Relaxed point defects in GeS2 (P42/nmc)

Each is one defect in a periodic cell, named by the atoms that it adds and removes. Nearby atoms may have rearranged, and its site needn't be the most stable one. Unless it was free, the lattice is the bulk crystal's, which may come from another functional.

One interstitial H atom (Ge16HS32, charge -1), loosely relaxed in r2SCAN+rVV10:
49
Lattice="6.9521 6.9521 0 -6.9521 6.9521 0 0 0 11.0054" pbc="T T T"
Ge 0.038 0.126 0.141
S -3.488 5.02 1.339
S 3.577 4.982 1.291
S -3.514 8.553 1.312
S -0.037 8.792 1.264
S -0.031 1.939 1.447
S 0.028 5.308 1.385
S 3.449 8.534 1.357
S 0.082 12.575 1.782
H -6.541 6.589 2.673
S -1.737 3.525 4.126
S 1.737 3.539 4.142
S -1.741 7.009 4.125
S 1.73 7.02 4.096
S -1.737 10.47 4.135
S 1.736 10.505 4.125
S 5.183 7.003 4.162
S -5.158 7.056 4.207
Ge -1.759 5.269 5.531
Ge 1.72 5.295 5.522
Ge 1.721 8.75 5.521
Ge -1.761 1.797 5.553
Ge 1.721 1.841 5.606
Ge -5.231 5.268 5.57
Ge 5.188 5.253 5.553
Ge -1.771 8.738 5.555
S -0.018 5.271 6.936
S -0.012 8.734 6.939
S 3.449 8.743 6.944
S -0.043 1.798 6.985
S -3.484 5.254 6.962
S 3.441 5.273 6.951
S -3.492 8.768 7
S -0.026 12.212 6.966
S -1.879 10.153 9.299
S 1.779 10.239 9.413
S 1.646 3.399 9.523
S -1.75 3.379 9.558
S -5.249 6.848 9.642
S -1.702 6.799 9.56
S 1.777 6.834 9.56
S 5.321 6.832 9.664
Ge -3.475 10.245 10.808
Ge -0.116 10.646 10.797
Ge 3.396 10.256 10.889
Ge -0.036 3.585 10.977
Ge -3.445 6.786 10.966
Ge 3.501 6.791 10.976
Ge 0.026 7.045 10.981

One interstitial H atom (Ge16HS32, atomic moments summing to 0.7 μB), loosely relaxed in r2SCAN+rVV10:
49
Lattice="6.9521 6.9521 0 -6.9521 6.9521 0 0 0 11.0054" pbc="T T T"
Ge -0.009 0.146 0.099
S 3.501 5.075 1.338
S -0.032 8.715 1.344
S -3.551 5.111 1.402
S -0.02 5.277 1.405
S -3.505 8.623 1.364
S 3.442 8.596 1.402
S -0.027 1.895 1.46
S -0.134 12.475 1.689
H 0.751 13.123 2.502
S -1.742 3.543 4.113
S 1.736 3.522 4.104
S -5.126 6.996 4.147
S -1.712 7.017 4.105
S 1.755 6.992 4.089
S 5.233 7.028 4.129
S -1.739 10.487 4.106
S 1.738 10.469 4.105
Ge -1.759 1.813 5.534
Ge 1.716 1.813 5.543
Ge -5.216 5.236 5.541
Ge -1.747 5.283 5.519
Ge 1.728 5.266 5.511
Ge 5.202 5.272 5.521
Ge 1.723 8.723 5.509
Ge -1.758 8.75 5.522
S -0.024 1.785 6.946
S -3.48 5.261 6.944
S -0.008 5.263 6.927
S 3.461 5.269 6.926
S -3.496 8.748 6.944
S -0.014 8.735 6.924
S 3.449 8.739 6.934
S -0.012 12.213 6.935
S -1.836 10.269 9.41
S 1.668 3.431 9.546
S 1.757 10.34 9.508
S -1.764 3.425 9.595
S -1.75 6.86 9.58
S 1.747 6.894 9.572
S -5.265 6.891 9.656
S 5.265 6.876 9.653
Ge -3.499 10.319 10.889
Ge -0.071 10.437 10.87
Ge -0.027 3.557 10.997
Ge -3.477 6.861 11.004
Ge 3.466 6.865 10.996
Ge -0.004 6.983 10.983
Ge 3.427 10.33 10.976
